Relaxed surfaces of GeTeO6H2 (P1)

Miller indices refer to the conventional cell with roughly a = 5.0 Å, b = 5.0 Å, c = 5.1 Å, alpha = 78.9°, beta = 112.6°, gamma = 120.0°. A slab's termination, or an adsorbate's site, needn't be the most stable one. Unless it was free, the lattice is the bulk crystal's, which may come from another functional.

A (001) slab (3 Ge, 6 H, 18 O and 3 Te atoms), relaxed in r2SCAN+rVV10 with the first 10 atoms held:
30
Lattice="5.065 0 0 -2.4517 4.4362 0 0 0 27.3915" pbc="T T F"
H 3.83 2.104 11.671
O 1.575 1.214 12.641
O -1.009 2.291 12.635
O 1.864 4.041 12.647
Ge 0.03 0.98 13.644
Te 2.37 2.541 13.735
O 0.794 2.279 14.742
O -1.902 3.96 14.734
O 3.453 1.207 14.759
H 3.681 1.425 15.721
H 1.41 4.404 7.185
O 4.091 0.311 8.062
O 1.927 2.083 8.089
O -0.861 3.69 8.066
Ge 2.679 3.421 9.114
Te 2.38 0.584 9.164
O 0.815 0.302 10.185
O 3.206 1.968 10.201
O 1.015 3.673 10.19
H 1.223 3.888 11.154
H -1.218 4.07 16.226
O -0.777 1.586 17.181
O 1.572 3.175 17.198
O -1.008 4.251 17.195
Ge 0.039 2.928 18.214
Te 4.806 0.091 18.263
O 0.512 1.472 19.292
O -1.618 3.18 19.331
O 0.805 4.229 19.315
H -1.365 3.549 20.192
